Relaxed structures: P3121 Se(10-10) on C2/c BiVO4(110)

3 cells of Se(10-10) on 2 of BiVO4(110), with [0001] along [001]; the film is strained by +1.6% and −2.2% in the plane and −0.1% along its normal. The learned potential PET-MAD placed the film on the substrate, for up to three pairs of terminations. DFT then relaxed up to 6 Å on each side of the interface, with the rest of the substrate held and the rest of the film rigid, and the same atoms of each slab alone.

The interface (Bi16O64Se54V16), relaxed in r2SCAN+rVV10:
150
Lattice="5.1104 0 0 0.0016 12.6461 0 0 0 53.76" pbc="T T F"
O 2.999 3.998 6.665
O 0.445 10.321 6.665
Bi 1.324 2.122 6.898
Bi 3.88 8.445 6.898
O 4.467 6.286 7.078
O 1.913 12.609 7.078
O 4.568 1.022 7.541
O 2.014 7.345 7.541
V 3.949 4.812 7.741
V 1.394 11.135 7.741
O 0.271 3.776 8.036
O 2.827 10.099 8.036
O 2.407 2.218 8.75
O 4.963 8.541 8.75
V 3.817 1.169 9.04
V 1.262 7.492 9.04
O 3.133 5.037 9.279
O 0.578 11.36 9.279
O 0.594 6.094 9.807
O 3.15 12.417 9.807
O 5.006 1.76 10.075
Bi 1.328 3.891 10.136
O 2.451 8.083 10.075
Bi 3.884 10.214 10.136
Bi 1.304 0.146 11.386
Bi 3.86 6.469 11.386
O 2.586 2.226 11.5
O 0.032 8.549 11.5
O 4.549 4.168 11.729
O 1.995 10.491 11.729
O 1.994 5.145 12.161
O 4.55 11.468 12.161
V 3.836 2.811 12.518
V 1.282 9.134 12.518
O 0.003 1.681 12.809
O 2.559 8.004 12.809
O 2.558 0.281 13.405
O 0.004 6.604 13.405
V 1.281 5.473 13.696
V 3.837 11.796 13.696
O 3.123 3.14 14.053
O 0.569 9.463 14.053
O 0.568 4.116 14.485
O 3.124 10.439 14.485
O 2.558 6.018 14.728
O 0.004 12.341 14.728
Bi 1.28 1.78 14.86
Bi 3.836 8.103 14.86
Bi 3.835 4.433 16.034
Bi 1.281 10.756 16.034
O 2.557 0.195 16.165
O 0.003 6.518 16.165
O 4.548 2.097 16.409
O 1.993 8.42 16.409
O 1.992 3.074 16.841
O 4.548 9.397 16.841
V 3.834 0.74 17.198
V 1.28 7.063 17.198
O 2.557 5.932 17.488
O 0.003 12.255 17.488
O 0.002 4.533 18.085
O 2.558 10.856 18.085
V 1.279 3.402 18.376
V 3.835 9.725 18.376
O 3.121 1.069 18.733
O 0.567 7.392 18.733
O 0.597 2.025 19.127
O 3.158 8.345 19.131
O 2.535 3.979 19.402
O 5.092 10.301 19.399
Bi 3.822 6.046 19.506
Bi 1.268 12.361 19.506
Bi 3.801 2.32 20.735
O 0.104 4.471 20.834
Bi 1.244 8.638 20.764
O 2.653 10.774 20.819
O 4.54 0.119 21.074
O 1.996 6.443 21.095
O 2.01 1.163 21.589
O 4.57 7.508 21.654
V 3.86 11.37 21.842
V 1.317 5.046 21.861
O 2.718 3.984 22.146
O 0.151 10.317 22.133
O 4.9 2.451 22.834
O 2.306 8.752 22.87
V 1.203 1.407 23.125
V 3.748 7.733 23.182
O 3.126 11.544 23.345
O 0.602 5.211 23.377
O 0.651 12.611 23.826
O 3.25 6.26 23.852
Bi 3.829 4.069 23.994
Bi 1.246 10.415 23.989
O 2.198 2.186 24.205
O 4.698 8.567 24.268
Se 1.906 0.149 26.51
Se 1.826 8.327 26.534
Se 1.81 4.551 26.704
Se 0.121 2.957 27.3
Se 0.184 11.377 27.363
Se 0.046 7.099 27.504
Se 3.577 0.187 28.203
Se 3.473 8.636 28.222
Se 3.526 4.333 28.323
Se 1.794 2.273 30.301
Se 1.803 6.525 30.293
Se 1.801 10.786 30.295
Se 0.09 9.323 31.113
Se 0.083 0.848 31.176
Se 0.094 5.079 31.156
Se 3.491 2.328 31.986
Se 3.491 6.543 31.986
Se 3.492 10.759 31.986
Se 1.796 0.221 34.013
Se 1.797 4.437 34.013
Se 1.797 8.652 34.013
Se 0.072 2.997 34.856
Se 0.073 7.212 34.856
Se 0.073 11.428 34.856
Se 3.491 0.22 35.716
Se 3.491 4.436 35.716
Se 3.492 8.651 35.716
Se 1.797 2.329 37.742
Se 1.797 6.544 37.742
Se 1.798 10.76 37.742
Se 0.072 0.889 38.586
Se 0.072 5.105 38.586
Se 0.073 9.32 38.586
Se 3.491 2.328 39.445
Se 3.491 6.543 39.445
Se 3.492 10.759 39.445
Se 1.796 0.221 41.471
Se 1.797 4.437 41.471
Se 1.797 8.652 41.471
Se 0.072 2.997 42.315
Se 0.073 7.212 42.315
Se 0.073 11.428 42.315
Se 3.469 0.199 43.166
Se 3.47 4.414 43.166
Se 3.47 8.629 43.166
Se 1.674 2.306 45.322
Se 1.675 6.521 45.322
Se 1.675 10.736 45.322
Se 5.093 0.881 46.236
Se 5.093 5.097 46.236
Se 5.094 9.312 46.236
Se 3.363 2.276 47.009
Se 3.363 6.492 47.009
Se 3.364 10.707 47.009

The strained slab of P3121 Se(10-10) alone (Se54), relaxed in r2SCAN+rVV10:
54
Lattice="5.1104 0 0 0.0016 12.6461 0 0 0 33.6" pbc="T T F"
Se 1.894 0.243 6.558
Se 1.889 4.458 6.556
Se 1.894 8.673 6.557
Se 0.164 3.046 7.375
Se 0.168 7.262 7.377
Se 0.169 11.478 7.377
Se 3.558 0.265 8.25
Se 3.554 4.48 8.248
Se 3.557 8.696 8.25
Se 1.792 2.373 10.362
Se 1.792 6.589 10.362
Se 1.793 10.804 10.362
Se 0.076 0.934 11.212
Se 0.077 5.149 11.212
Se 0.077 9.365 11.212
Se 3.472 2.387 12.063
Se 3.473 6.602 12.063
Se 3.474 10.817 12.063
Se 1.778 0.28 14.09
Se 1.778 4.495 14.09
Se 1.779 8.711 14.09
Se 0.054 3.056 14.934
Se 0.054 7.271 14.934
Se 0.055 11.487 14.934
Se 3.472 0.279 15.793
Se 3.473 4.494 15.793
Se 3.473 8.71 15.793
Se 1.778 2.388 17.819
Se 1.779 6.603 17.819
Se 1.779 10.818 17.819
Se 0.053 0.948 18.663
Se 0.054 5.163 18.663
Se 0.055 9.379 18.663
Se 3.472 2.387 19.522
Se 3.473 6.602 19.522
Se 3.474 10.817 19.522
Se 1.778 0.28 21.548
Se 1.778 4.495 21.548
Se 1.779 8.711 21.548
Se 0.054 3.056 22.392
Se 0.054 7.271 22.392
Se 0.055 11.487 22.392
Se 3.451 0.257 23.244
Se 3.451 4.473 23.244
Se 3.452 8.688 23.244
Se 1.656 2.364 25.399
Se 1.656 6.58 25.399
Se 1.657 10.795 25.399
Se 5.074 0.94 26.313
Se 5.075 5.155 26.313
Se 5.075 9.371 26.313
Se 3.344 2.335 27.086
Se 3.345 6.551 27.086
Se 3.345 10.766 27.086
